Relaxed structures: amorphous Zn50Hf28In22 oxide

A learned potential made each cell by melting and quenching, and DFT then relaxed it at 0 K.

A cell of the glass, with its volume free (Hf12In10O60Zn21), relaxed in r2SCAN+rVV10:
103
Lattice="10.7936 0 0 0 10.7936 0 0 0 10.7936" pbc="T T T"
In 3.54 0.53 0.096
O 9.239 5.899 0.106
O 0.172 8.071 0.076
O 7.803 9.902 0.23
Hf 10.783 1.929 0.379
O 8.664 1.87 0.714
Hf 6.713 2.945 0.684
O 2.159 9.59 0.655
O 4.837 9.614 0.887
O 6.363 7.273 0.954
O 3.407 6.498 1.219
Zn 5.152 5.656 1.293
In 9.48 7.559 1.467
Zn 0.467 9.841 1.458
Zn 1.56 5.061 1.587
O 0.146 3.48 1.683
Zn 9.534 4.746 1.672
O 5.166 3.792 1.858
Hf 8.457 0.287 2.011
O 7.715 4.232 2.045
In 3.367 8.448 1.986
O 10.693 0.799 2.122
O 3.53 0.755 2.214
O 6.513 1.4 2.196
O 0.096 6.213 2.376
O 9.66 9.37 2.429
Zn 5.291 10.646 2.603
In 3.8 2.638 2.741
Zn 6.631 7.926 2.747
O 8.258 6.9 3.045
O 2.486 4.172 3.146
O 7.078 9.762 3.185
Zn 10.211 2.814 3.449
O 8.751 1.505 3.652
Zn 3.62 5.682 3.684
O 5.562 6.348 3.705
O 2.566 7.338 3.661
O 4.386 9.213 3.729
Hf 7.521 5.213 3.87
Zn 6.967 2.186 3.956
Zn 10.779 0.204 4.09
In 0.608 7.021 4.161
O 9.313 4.321 4.292
O 0.844 1.935 4.497
O 0.854 9.306 4.769
O 3.917 2.497 4.934
O 6.376 3.779 4.911
Zn 4.843 7.643 5.013
Zn 2.773 9.281 4.954
Hf 2.007 3.294 5.226
O 0.891 4.946 5.241
In 7.405 9.707 5.251
O 6.703 0.857 5.509
O 9.436 10.648 5.547
O 3.482 4.99 5.591
O 8.123 5.952 5.678
Zn 4.829 1.012 5.813
O 0.049 7.122 6.149
Zn 8.51 1.444 6.215
Hf 9.866 5.003 6.229
O 3.323 7.786 6.306
O 3.599 10.489 6.324
Hf 5.03 4.017 6.395
O 6.01 8.385 6.377
O 8.533 8.46 6.418
Hf 10.409 9.138 6.54
O 9.452 3.034 6.819
In 2.201 6.189 6.996
O 1.833 2.523 7.183
O 5.959 5.539 7.288
Hf 7.42 6.995 7.274
O 5.22 2.276 7.424
Zn 2.447 0.713 7.489
O 0.63 10.653 7.627
Zn 10.663 1.686 7.77
In 4.274 8.992 7.788
O 0.606 5.105 7.851
O 8.246 0.652 8.131
O 8.902 5.635 8.097
O 3.472 4.753 8.212
O 10.119 8.65 8.529
Hf 6.396 1.315 8.73
Zn 8.874 3.737 8.734
O 1.809 7.619 8.705
O 5.761 10.144 8.826
Zn 4.998 5.607 9.034
O 2.935 10.354 9.037
In 1.825 3.702 9.094
O 7.37 7.628 9.18
O 10.516 2.866 9.361
In 10.634 6.489 9.355
O 4.596 7.568 9.392
Zn 8.947 10.11 9.395
O 7.357 2.925 9.474
Hf 1.089 9.405 9.505
Zn 2.851 6.763 10.158
O 10.627 0.022 10.318
O 1.485 5.31 10.444
Zn 7.436 6.069 10.401
Hf 6.182 8.83 10.383
O 5.376 1.612 10.474
O 2.027 2.072 10.547
O 6.002 4.832 10.474

A cell of the glass, with its volume free (Hf12In8O57Zn21), relaxed in r2SCAN+rVV10:
98
Lattice="10.7846 0 0 0 10.7846 0 0 0 10.7846" pbc="T T T"
O 10.441 7.468 0.2
O 1.672 9.751 0.289
Hf 7.32 4.589 0.387
O 4.172 1.592 0.595
Zn 3.93 5.707 0.694
O 0.095 4.76 0.784
Hf 3.359 8.535 0.916
Zn 5.211 10.735 0.885
O 7.021 0.312 0.967
O 0.266 1.722 0.952
O 8.358 2.949 1.045
O 9.504 10.039 0.982
In 2.083 0.802 1.46
O 5.587 4.707 1.528
Zn 9.567 6.24 1.574
O 4.971 7.444 1.639
Hf 0.22 8.784 1.676
Hf 4.169 3.196 1.881
O 3.736 10.25 2.098
Zn 9.936 0.743 2.226
Zn 7.192 1.671 2.279
Zn 1.342 4.132 2.27
O 8.077 5.27 2.261
O 2.062 7.976 2.377
O 3.07 5.12 2.492
O 2.459 2.494 2.608
Zn 6.136 6.143 2.919
O 10.072 7.575 2.916
O 0.639 10.418 2.941
O 5.553 2.293 3.127
Zn 8.915 3.694 3.059
O 8.805 1.66 3.352
O 10.779 3.839 3.682
Zn 3.611 9.959 3.936
In 2.887 6.793 3.952
O 7.284 7.013 4.347
Zn 9.173 7.279 4.548
O 7.614 3.595 4.61
O 4.249 8.336 4.694
O 5.126 5.623 4.85
In 0.516 10.023 5.008
O 2.459 0.076 5.141
Hf 6.106 2.363 5.224
Zn 8.879 2.011 5.269
Zn 7.205 5.24 5.348
O 2.132 5.357 5.286
O 1.639 8.179 5.353
Hf 0.476 4.246 5.526
O 7.188 0.804 5.567
O 4.137 2.53 5.596
Zn 3.8 4.448 5.734
O 10.105 5.875 5.722
In 5.889 7.575 5.823
O 9.742 8.737 5.755
O 9.988 0.588 6.029
Zn 8.371 10.093 6.231
Zn 3.101 8.977 6.495
Hf 2.955 1.272 6.745
O 1.621 2.924 6.718
O 9.692 3.328 6.682
In 0.342 7.405 6.833
O 6.915 9.065 6.941
O 6.507 3.179 7.088
O 7.248 5.975 7.153
O 4.246 10.528 7.19
O 4.59 7.878 7.512
In 10.663 1.684 7.721
O 3.883 4.943 7.696
Zn 9.013 5.004 7.652
O 1.445 0.329 7.848
O 1.898 8.256 8.106
In 5.883 4.87 8.264
O 3.684 2.162 8.428
O 10.047 6.515 8.372
Hf 5.638 9.691 8.359
Zn 7.537 2.444 8.544
O 1.66 5.53 8.535
Hf 3.299 6.782 8.644
Hf 2.502 3.698 8.893
O 6.518 0.64 8.993
O 9.748 9.632 9.033
O 0.7 2.938 9.247
Zn 0.976 9.733 9.154
O 9.124 1.545 9.316
O 8.702 4.234 9.512
In 8.899 7.737 9.477
Zn 5.069 1.88 9.674
O 5.044 6.278 9.716
O 6.183 3.476 9.845
O 7.191 8.966 9.763
Zn 0.659 6.084 10.084
O 4.588 9.352 10.202
Hf 8.329 10.643 10.232
O 2.627 7.025 10.567
Hf 10.071 3.092 10.652
O 3.207 3.978 10.728
O 7.722 6.509 10.724
Zn 6.096 7.618 10.781

A cell of the glass, with its volume free (Hf11In10O58Zn21), relaxed in r2SCAN+rVV10:
100
Lattice="10.8162 0 0 0 10.8162 0 0 0 10.8162" pbc="T T T"
O 4.302 3.915 0.232
Hf 6.711 9.255 0.232
O 8.509 2.068 0.322
Zn 1.208 9.705 0.25
O 1.98 7.991 0.526
O 7.48 4.606 0.555
In 2.111 3.947 0.781
O 10.793 4.554 0.897
O 5.477 0.211 1.021
O 9.806 7.425 1.117
O 8.124 10.048 1.387
Hf 3.634 7.222 1.472
Hf 9.04 3.62 1.656
In 5.814 4.159 1.698
O 5.443 8.479 1.657
Zn 7.443 0.987 1.874
O 0.554 10.166 2.045
O 2.196 5.8 2.169
Hf 0.014 6.127 2.197
O 2.4 2.651 2.283
O 10.203 2.356 2.595
O 5.028 5.957 2.563
In 9.496 9.043 2.569
O 7.45 2.789 2.709
In 1.067 1.199 2.823
O 9.026 5.312 2.831
O 3.297 8.551 2.938
Hf 4.766 10.121 2.855
Zn 6.308 7.272 3.339
Zn 1.565 9.095 3.424
O 3.067 0.29 3.467
O 6.373 0.418 3.523
O 5.189 3.298 3.475
O 0.15 7.718 3.547
Zn 3.487 2.4 3.879
O 8.076 7.876 3.925
Zn 2.087 5.474 4.108
O 9.179 10.451 4.124
O 0.222 5.086 4.222
Zn 10.223 3.302 4.34
O 5.556 8.937 4.346
Zn 4.659 4.944 4.369
Hf 6.635 2.155 4.595
In 9.423 6.476 4.803
O 0.704 1.777 4.873
O 3.022 4.064 5.04
In 7.485 9.669 5.132
O 8.581 2.774 5.196
O 5.8 6.232 5.205
O 4.532 1.463 5.321
O 1.268 9.8 5.338
Zn 3.063 0.14 5.608
O 2.772 6.75 5.638
In 10.365 0.14 5.731
In 4.817 7.941 6.049
O 7.029 0.765 6.144
O 6.051 3.508 6.136
O 10.656 7.245 6.359
Zn 1.134 2.741 6.494
O 8.366 5.69 6.493
Hf 1.578 8.133 6.454
Zn 2.428 5.08 6.701
O 3.476 9.37 6.706
Zn 8.76 2.136 6.92
Hf 6.494 5.261 6.87
O 6.481 8.932 6.97
O 9.001 9.947 6.979
In 4.443 2.384 7.151
O 2.483 1.384 7.27
O 0.675 4.46 7.278
O 10.628 1.491 7.478
Zn 9.945 5.909 7.687
O 4.993 6.519 7.736
O 3.552 4.076 7.873
Hf 6.796 10.7 7.977
O 1.939 8.145 8.384
O 8.008 1.679 8.55
O 5.308 1.189 8.595
Zn 9.583 9.027 8.564
Zn 3.472 9.3 8.725
O 6.165 4.525 8.781
Hf 1.282 1.048 8.893
O 10.142 7.304 9.142
Zn 5.855 7.568 9.057
Zn 0.433 4.203 9.259
O 9.342 4.719 9.253
Hf 4.222 5.124 9.433
O 5.345 9.497 9.392
O 7.945 10.018 9.51
In 7.71 3.433 9.623
O 10.781 10.469 9.682
Zn 1.168 7.08 9.824
O 2.089 5.298 9.885
O 2.694 10.746 9.914
Zn 9.146 0.676 10.03
O 1.249 2.593 10.044
Zn 4.508 0.603 10.251
O 7.246 7.482 10.342
Zn 8.866 6.444 10.446
O 4.406 6.852 10.429

A cell of the glass, with its volume free (Hf12In10O60Zn21), relaxed in r2SCAN+rVV10:
103
Lattice="10.862 0 0 0 10.862 0 0 0 10.862" pbc="T T T"
O 7.92 2.65 0.054
O 10.153 8.737 0.054
O 3.908 5.517 0.286
O 2.979 2.773 0.422
O 6.918 7.594 0.388
In 8.922 7.07 0.513
Zn 10.533 4.511 0.626
Hf 4.537 1.471 0.749
In 9.776 1.713 0.794
O 0.869 0.657 1.051
Zn 3.102 7.344 1.1
Hf 7.163 4.045 1.367
O 8.804 5.187 1.621
O 4.7 8.491 1.559
Zn 10.794 9.818 1.566
O 6.156 0.466 1.709
O 5.504 2.961 2.008
O 10.797 3.176 2.035
Hf 1.803 2.302 2.083
Zn 4.163 4.881 2.197
O 9.284 0.259 2.327
O 3.315 0.874 2.447
In 6.464 7.587 2.434
O 6.074 5.539 2.636
O 8.67 7.879 2.59
Zn 4.79 10.045 2.715
O 8.115 2.855 2.792
O 3.081 6.587 2.877
O 0.862 8.851 2.902
O 2.788 3.771 2.962
O 0.111 5.751 3.288
Zn 8.339 9.691 3.296
Hf 6.504 1.695 3.499
In 9.512 4.376 3.54
O 6.499 9.242 3.727
Zn 1.919 5.297 3.788
In 10.36 7.614 3.901
Zn 2.426 8.112 3.902
O 1.185 1.598 3.962
In 9.977 1.115 4.139
O 3.691 9.454 4.394
Hf 2.915 0.514 4.547
O 5.029 0.72 4.458
Zn 6.273 5.168 4.534
O 6.248 3.203 4.8
O 9.655 10.05 4.832
O 7.883 1.241 5.036
O 8.195 5.065 5.136
O 9.863 2.964 5.152
Zn 5.422 9.655 5.344
O 1.207 7.606 5.392
Zn 1.022 3.009 5.628
O 1.727 4.758 5.631
O 4.734 5.052 5.707
O 9.444 7.706 5.793
O 3.119 1.99 5.899
O 1.604 10.696 6.008
Zn 4.65 3.108 6.075
Hf 7.905 3.141 6.108
Zn 8.213 10.477 6.194
In 0.139 9.23 6.457
O 6.584 7.234 6.569
Hf 1.417 6.204 6.921
O 6.46 10.086 6.857
Hf 8.542 6.456 6.994
O 3.354 6.938 7.175
O 6.11 2.374 7.305
Hf 5.164 6.065 7.306
O 0.66 2.393 7.445
O 10.333 5.52 7.385
O 7.27 4.788 7.494
O 9.58 10.364 7.593
Hf 2.241 1.046 7.652
O 3.731 10.396 7.761
O 8.566 2.607 7.995
O 1.028 8.053 8.061
Zn 6.731 8.608 8.187
In 5.451 0.591 8.255
In 3.132 8.549 8.528
In 10.141 1.308 8.645
O 3.385 2.351 8.606
Zn 0.048 4.153 8.617
O 8.454 7.71 8.609
O 4.973 4.602 8.73
O 1.891 5.035 8.689
O 1.123 0.128 9.024
Hf 6.92 3.408 9.049
O 5.097 7.699 9.048
Zn 9.19 9.418 9.334
O 6.549 10.154 9.568
Hf 3.283 4.05 9.653
Zn 0.615 7.592 9.938
O 5.673 1.982 9.98
O 10.675 2.978 10.115
O 9.085 0.341 10.213
O 6.884 4.91 10.429
O 10.503 6.026 10.426
Zn 5.575 6.338 10.429
O 2.326 8.391 10.519
Zn 5.361 9.139 10.715
Zn 2.009 10.48 10.677
O 3.954 10.69 10.681
Zn 7.259 0.629 10.841

A cell of the glass, with its volume free (Hf12In8O57Zn21), relaxed in r2SCAN+rVV10:
98
Lattice="10.8058 0 0 0 10.8058 0 0 0 10.8058" pbc="T T T"
O 9.963 1.4 0.234
Zn 5.732 2.33 0.333
O 5.161 5.266 0.42
Hf 4.374 10.093 0.35
O 7.619 2.868 0.539
Hf 9.072 7.503 0.475
O 0.705 10.032 0.539
In 5.494 7.29 0.651
O 3.357 8.26 0.799
In 0.611 2.933 1.142
O 0.288 7.212 1.103
Zn 8.742 4.354 1.195
O 5.99 9.222 1.316
Hf 9.623 10.619 1.409
O 4.71 2.881 1.769
O 8.718 6.068 1.928
O 3.547 0.173 1.975
Zn 1.746 10.392 2.102
O 9.115 8.728 2.226
Zn 7.85 2.281 2.458
Hf 4.972 4.731 2.451
O 8.027 0.388 2.565
O 9.776 3.167 2.559
O 3.253 5.761 2.632
O 6.175 6.435 2.566
Zn 3.058 7.66 2.714
Zn 7.131 9.321 2.802
O 0.103 0.501 2.909
Zn 3.519 2.05 3.005
O 1.699 2.928 2.981
In 10.687 7.558 3.124
O 6.965 3.855 3.341
O 1.539 8.856 3.375
Hf 7.653 5.764 3.775
O 4.457 8.457 3.761
Zn 4.284 10.231 3.837
O 0.643 5.92 4.1
Hf 10.744 2.242 4.165
In 2.279 4.699 4.21
O 4.234 3.934 4.313
O 4.197 1.09 4.542
O 9.148 6.963 4.535
O 7.218 9.249 4.729
Zn 0.903 10.167 4.656
Zn 8.535 10.71 4.764
O 8.9 1.747 4.91
Zn 5.605 7.95 5.145
Zn 7.449 2.952 5.185
O 6.236 6.104 5.169
O 1.19 1.142 5.306
O 0.491 3.776 5.391
O 8.535 4.608 5.496
O 10.026 9.592 5.533
Hf 10.311 5.655 5.762
Zn 8.561 8.311 5.938
In 4.962 4.752 6.156
O 3.02 5.465 6.231
In 3.081 1.106 6.256
O 2.517 9.826 6.529
O 6.116 2.986 6.571
O 0.595 7.214 6.591
Zn 0.708 9.109 6.906
O 5.169 8.208 6.998
Zn 0.783 3.062 7.246
O 8.313 6.906 7.246
Zn 7.76 5.037 7.274
O 4.749 0.342 7.485
O 0.151 4.964 7.627
O 2.606 2.534 7.654
Hf 1.949 6.157 7.711
O 5.833 5.653 7.94
Hf 3.833 9.328 8.012
O 7.721 9.271 8.068
Hf 5.863 1.789 8.191
Hf 6.623 7.574 8.303
O 10.577 2.018 8.482
O 2.547 7.821 8.643
O 7.693 1.244 8.722
Zn 9.479 8.998 8.732
O 0.394 9.744 8.679
O 7.878 4.06 8.891
O 4.958 3.096 9.384
Zn 2.986 3.397 9.446
O 2.065 5.126 9.421
In 1.078 0.669 9.6
Hf 8.991 2.54 9.58
Zn 0.028 5.418 9.567
O 10.241 7.288 9.59
O 5.251 8.706 9.562
Zn 6.154 4.732 9.68
Zn 7.189 10.297 9.699
O 3.008 10.352 9.656
O 5.657 0.602 10.241
O 7.328 7.005 10.231
In 1.453 8.245 10.442
O 8.746 9.519 10.649
O 2.018 2.199 10.668
O 10.151 4.071 10.668

A cell of the glass, with its volume free (Hf12In10O60Zn21), relaxed in r2SCAN+rVV10:
103
Lattice="10.8376 0 0 0 10.8376 0 0 0 10.8376" pbc="T T T"
O 10.085 0.125 0.135
O 1.199 3.164 0.063
O 3.627 4.454 0.262
O 5.157 7.149 0.405
O 1.893 0.785 0.557
Hf 0.089 6.303 0.617
O 3.921 9.829 0.574
O 4.62 1.703 0.712
O 10.384 8.161 0.929
O 2.272 7.123 1.119
O 7.427 1.497 1.185
O 7.034 4.722 1.244
O 9.614 4.676 1.178
Hf 2.862 2.593 1.295
Zn 8.534 8.874 1.369
O 6.538 9.556 1.512
Hf 6.117 2.982 1.678
Zn 0.101 3.455 1.695
Zn 5.09 0.072 1.82
Zn 2.858 8.794 1.977
In 3.401 5.592 2.131
O 7.952 7.123 2.2
Hf 6.064 7.667 2.343
In 0.7 0.373 2.409
O 1.744 4.171 2.534
Zn 8.539 1.008 2.63
O 10.242 1.992 2.576
O 4.333 3.504 2.598
O 0.006 6.235 2.743
O 9.49 10.034 2.801
O 2.516 1.484 2.925
In 8.462 5.19 2.967
Zn 10.835 8.131 3.026
O 5.14 6.095 3.155
O 4.404 8.867 3.157
O 1.484 9.427 3.222
O 7.23 3.255 3.416
O 5.467 1.042 3.575
O 2.467 6.572 3.834
Hf 1.043 5.246 4.239
O 6.644 8.389 4.277
In 3.658 2.431 4.387
O 9.972 4.359 4.404
O 8.491 1.04 4.639
In 5.506 10.063 4.633
O 0.373 0.656 4.676
Zn 10.222 2.363 4.703
Zn 3.758 7.677 4.655
O 9.67 8.023 4.653
Zn 5.641 5.171 4.807
O 7.524 5.747 4.846
Hf 9.72 10.109 4.876
Zn 1.938 10.269 5.143
Hf 6.855 2.231 5.174
O 2.402 3.972 5.27
O 5.192 3.399 5.464
Hf 7.926 7.626 5.635
O 2.965 1.002 5.864
O 4.475 6.353 5.98
O 4.025 9.237 5.965
Zn 8.917 4.761 6.072
O 0.473 9.441 6.228
O 8.313 9.6 6.181
O 6.043 0.569 6.257
O 1.277 6.158 6.261
O 10.715 2.835 6.61
O 7.904 3.187 6.552
Hf 2.961 5.255 6.791
Zn 0.078 7.575 6.865
O 9.163 6.476 6.972
Zn 4.266 0.076 7.088
In 1.715 2.109 7.126
Zn 4.882 7.775 7.401
O 6.844 7.865 7.441
Zn 7.337 10.564 7.527
Zn 9.246 2.414 7.754
Zn 10.624 10.317 7.838
O 2.676 3.704 8.039
O 9.01 0.53 8.187
O 10.045 8.49 8.486
O 1.136 0.735 8.632
O 3.924 6.124 8.567
O 3.857 1.024 8.685
Hf 8.37 7.295 8.798
O 4.241 8.938 8.913
O 7.123 5.666 9.216
O 6.483 0.139 9.332
Zn 5.353 1.777 9.604
O 9.178 2.777 9.731
Zn 2.112 4.401 9.713
O 1.653 9.065 9.656
O 1.269 6.089 9.813
Hf 2.795 10.638 9.891
O 9.453 6.054 10.009
In 2.93 7.434 9.952
In 5.276 5.306 10.062
In 8.273 0.776 10.224
Zn 0.245 1.634 10.175
O 6.279 3.33 10.223
O 7.875 8.651 10.201
Zn 10.644 9.252 10.209
In 5.815 9.117 10.325
Hf 8.238 4.437 10.435
